Relaxed structures: P213 PtAl(100) on Fm-3m K2Te(111)

6 cells of PtAl(100) on 5 of K2Te(111), with [001] along [1-21]; the film is strained by +2.3% and −1.6% in the plane and −0.2% along its normal. The learned potential PET-MAD placed the film on the substrate, for up to three pairs of terminations. DFT then relaxed up to 6 Å on each side of the interface, with the rest of the substrate held and the rest of the film rigid, and the same atoms of each slab alone.

The interface (60 Al, 40 K, 60 Pt and 20 Te atoms), relaxed in r2SCAN+rVV10:
180
Lattice="0 9.9585 0 -14.3739 -4.9793 0 0 0 43.2" pbc="T T F"
K -8.625 -1.657 7.39
K -11.5 3.322 7.39
K -5.751 3.322 7.39
K -0.001 3.322 7.39
K -2.876 8.302 7.39
Te -11.499 0.001 8.495
Te -5.75 0.001 8.495
Te 0 0.001 8.495
Te -8.624 4.98 8.495
Te -2.875 4.98 8.495
K -11.491 -3.311 9.709
K -14.366 1.669 9.709
K -8.616 1.669 9.709
K -2.867 1.669 9.709
K -5.741 6.648 9.709
K -11.499 0 12.043
K -5.75 0 12.043
K 0 0 12.043
K -8.624 4.979 12.043
K -2.875 4.979 12.043
Te -11.499 -3.32 13.216
Te -8.624 1.66 13.216
Te -2.875 1.66 13.216
Te -5.75 6.639 13.216
Te 0 6.639 13.216
K -8.624 -1.66 14.39
K -11.499 3.319 14.39
K -5.75 3.32 14.39
K 0 3.32 14.39
K -2.875 8.299 14.39
K -11.499 -3.32 16.737
K -8.624 1.66 16.737
K -2.875 1.66 16.737
K -5.75 6.639 16.737
K 0 6.639 16.737
Te -8.624 -1.66 17.911
Te -11.499 3.319 17.911
Te -5.75 3.32 17.911
Te 0 3.32 17.911
Te -2.875 8.299 17.911
K -11.499 0 19.084
K -5.75 0 19.084
K 0 0 19.084
K -8.624 4.979 19.084
K -2.875 4.979 19.084
K -8.614 -1.653 21.495
K -11.499 3.328 21.498
K -5.801 3.371 21.494
K -2.857 8.267 21.453
K -0.002 3.385 21.554
Te -5.66 0.037 22.429
Te -0.008 0.018 22.449
Te -2.959 4.943 22.408
Te -8.734 4.986 22.549
Te -11.38 0.036 22.564
K -8.476 1.719 23.046
K -2.844 1.674 23.042
K -5.849 6.75 23.042
K -11.608 -3.23 23.055
K -14.352 1.74 23.064
Pt -10.171 0.132 25.345
Pt -5.345 0.131 25.278
Pt -0.545 0.144 25.298
Al -2.892 4.318 25.321
Al -12.482 4.242 25.443
Al -7.659 4.285 25.369
Pt -10.105 5.124 25.387
Al -2.918 -0.755 25.483
Al -12.538 -0.723 25.456
Al -7.731 -0.749 25.475
Pt -5.317 5.154 25.545
Pt -0.551 5.159 25.556
Al -5.396 2.663 26.1
Al -0.605 2.676 26.108
Pt -12.574 -3.197 26.237
Al -10.168 -2.304 26.176
Pt -12.586 1.785 26.244
Pt -7.799 1.783 26.219
Pt -3.001 1.794 26.231
Al -10.194 2.672 26.151
Al -5.374 7.691 26.227
Al -0.603 7.698 26.225
Pt -7.765 6.758 26.251
Pt -2.981 6.757 26.267
Al -6.285 0.274 27.725
Al -1.477 0.274 27.726
Pt -8.704 -0.698 27.812
Pt -3.911 -0.685 27.805
Al -11.089 0.262 27.759
Pt -3.858 4.235 27.822
Pt -13.472 4.282 27.795
Pt -8.659 4.254 27.783
Al -11.055 5.235 27.752
Al -6.294 5.232 27.827
Al -1.521 5.23 27.842
Pt -13.455 -0.733 27.869
Pt -6.26 2.729 28.643
Pt -1.46 2.72 28.647
Al -13.451 -3.211 28.659
Pt -11.049 -2.254 28.659
Al -13.458 1.781 28.663
Al -8.664 1.787 28.657
Al -3.87 1.782 28.66
Pt -11.054 2.744 28.652
Al -8.667 6.751 28.654
Al -3.882 6.755 28.661
Pt -6.271 7.732 28.677
Pt -1.48 7.739 28.678
Al -12.54 -0.711 30.226
Al -7.768 -0.703 30.205
Al -2.978 -0.7 30.204
Pt -10.169 0.253 30.202
Pt -5.386 0.257 30.198
Pt -0.589 0.253 30.201
Al -12.555 4.271 30.202
Al -7.765 4.262 30.201
Al -2.966 4.26 30.212
Pt -10.166 5.223 30.203
Pt -5.373 5.219 30.215
Pt -0.583 5.225 30.222
Pt -12.562 -3.191 31.089
Al -10.161 -2.242 31.08
Pt -12.562 1.788 31.089
Pt -7.77 1.788 31.089
Pt -2.979 1.788 31.089
Al -10.161 2.737 31.08
Al -5.369 2.737 31.08
Al -0.578 2.737 31.08
Pt -7.77 6.767 31.089
Pt -2.979 6.767 31.089
Al -5.369 7.717 31.08
Al -0.578 7.717 31.08
Pt -13.464 -0.691 32.609
Pt -8.673 -0.691 32.609
Pt -3.882 -0.691 32.609
Al -11.08 0.268 32.634
Al -6.288 0.268 32.634
Al -1.497 0.268 32.634
Pt -13.464 4.288 32.609
Pt -8.673 4.288 32.609
Pt -3.882 4.288 32.609
Al -11.08 5.248 32.634
Al -6.288 5.248 32.634
Al -1.497 5.248 32.634
Pt -11.084 -2.213 33.44
Pt -11.084 2.766 33.44
Pt -6.293 2.766 33.44
Pt -1.502 2.766 33.44
Pt -6.293 7.745 33.44
Pt -1.502 7.746 33.44
Al -13.503 -3.2 33.495
Al -13.503 1.779 33.495
Al -8.712 1.779 33.495
Al -3.921 1.779 33.495
Al -8.712 6.758 33.495
Al -3.921 6.759 33.495
Pt -10.214 0.259 35.056
Pt -5.423 0.259 35.056
Pt -0.632 0.259 35.056
Pt -10.214 5.238 35.056
Pt -5.423 5.238 35.056
Pt -0.632 5.238 35.056
Al -12.603 -0.689 35.16
Al -7.812 -0.689 35.16
Al -3.02 -0.689 35.16
Al -12.603 4.29 35.16
Al -7.812 4.29 35.16
Al -3.02 4.29 35.16
Pt -12.576 -3.134 35.803
Al -10.146 -2.223 35.846
Pt -12.576 1.846 35.803
Pt -7.785 1.846 35.803
Pt -2.994 1.846 35.803
Al -10.146 2.756 35.846
Al -5.354 2.756 35.846
Al -0.563 2.756 35.846
Pt -7.785 6.825 35.803
Pt -2.994 6.825 35.803
Al -5.354 7.736 35.846
Al -0.563 7.736 35.846

The strained slab of P213 PtAl(100) alone (60 Al and 60 Pt atoms), relaxed in r2SCAN+rVV10:
120
Lattice="0 9.9585 0 -14.3739 -4.9793 0 0 0 24" pbc="T T F"
Al -12.502 -0.688 6.814
Al -7.711 -0.689 6.814
Al -2.919 -0.689 6.814
Al -12.502 4.291 6.815
Al -7.711 4.291 6.815
Al -2.92 4.291 6.815
Pt -10.157 0.221 6.852
Pt -5.365 0.221 6.852
Pt -0.574 0.221 6.852
Pt -10.156 5.2 6.852
Pt -5.365 5.201 6.852
Pt -0.574 5.201 6.853
Al -10.187 -2.246 7.457
Al -10.188 2.734 7.457
Al -5.396 2.734 7.457
Al -0.605 2.734 7.457
Al -5.396 7.713 7.457
Al -0.605 7.713 7.457
Pt -12.585 -3.168 7.588
Pt -12.585 1.812 7.588
Pt -7.793 1.812 7.588
Pt -3.002 1.812 7.588
Pt -7.793 6.791 7.588
Pt -3.002 6.791 7.589
Pt -13.463 -0.72 9.198
Pt -8.672 -0.721 9.198
Pt -3.881 -0.721 9.198
Al -11.089 0.271 9.159
Al -6.298 0.271 9.159
Al -1.506 0.272 9.159
Pt -13.463 4.259 9.198
Pt -8.672 4.258 9.198
Pt -3.881 4.259 9.198
Al -11.089 5.251 9.159
Al -6.298 5.251 9.159
Al -1.507 5.251 9.159
Al -13.455 -3.2 10.005
Pt -11.046 -2.237 10.008
Al -13.455 1.779 10.005
Al -8.664 1.779 10.005
Al -3.873 1.779 10.005
Pt -11.046 2.742 10.008
Pt -6.255 2.742 10.008
Pt -1.464 2.742 10.008
Al -8.664 6.758 10.005
Al -3.872 6.758 10.005
Pt -6.255 7.721 10.008
Pt -1.463 7.721 10.008
Al -12.537 -0.705 11.575
Al -7.746 -0.705 11.575
Al -2.954 -0.705 11.576
Pt -10.157 0.257 11.571
Pt -5.365 0.257 11.571
Pt -0.574 0.257 11.571
Al -12.537 4.274 11.575
Al -7.746 4.274 11.575
Al -2.955 4.274 11.576
Pt -10.157 5.236 11.571
Pt -5.365 5.236 11.571
Pt -0.574 5.236 11.571
Pt -12.549 -3.182 12.445
Al -10.148 -2.232 12.436
Pt -12.549 1.798 12.445
Pt -7.758 1.798 12.445
Pt -2.966 1.798 12.445
Al -10.148 2.747 12.436
Al -5.357 2.747 12.436
Al -0.565 2.747 12.436
Pt -7.758 6.777 12.445
Pt -2.966 6.777 12.445
Al -5.357 7.726 12.436
Al -0.565 7.726 12.436
Pt -13.452 -0.682 13.965
Pt -8.661 -0.682 13.965
Pt -3.869 -0.682 13.965
Al -11.067 0.278 13.99
Al -6.276 0.278 13.99
Al -1.484 0.278 13.99
Pt -13.452 4.298 13.965
Pt -8.661 4.298 13.965
Pt -3.869 4.298 13.965
Al -11.067 5.257 13.99
Al -6.276 5.257 13.99
Al -1.484 5.257 13.99
Pt -11.072 -2.204 14.796
Pt -11.072 2.776 14.796
Pt -6.281 2.776 14.796
Pt -1.489 2.776 14.796
Pt -6.281 7.755 14.796
Pt -1.489 7.755 14.796
Al -13.491 -3.19 14.851
Al -13.491 1.789 14.851
Al -8.7 1.789 14.851
Al -3.908 1.789 14.851
Al -8.7 6.768 14.851
Al -3.908 6.768 14.851
Pt -10.202 0.269 16.413
Pt -5.411 0.269 16.413
Pt -0.619 0.269 16.413
Pt -10.202 5.248 16.413
Pt -5.411 5.248 16.413
Pt -0.619 5.248 16.413
Al -12.59 -0.679 16.517
Al -7.799 -0.679 16.517
Al -3.008 -0.679 16.517
Al -12.59 4.3 16.517
Al -7.799 4.3 16.517
Al -3.008 4.3 16.517
Pt -12.564 -3.124 17.16
Al -10.133 -2.213 17.202
Pt -12.564 1.855 17.16
Pt -7.773 1.855 17.16
Pt -2.981 1.855 17.16
Al -10.133 2.766 17.202
Al -5.342 2.766 17.202
Al -0.551 2.766 17.202
Pt -7.773 6.834 17.16
Pt -2.981 6.834 17.16
Al -5.342 7.745 17.202
Al -0.551 7.745 17.202
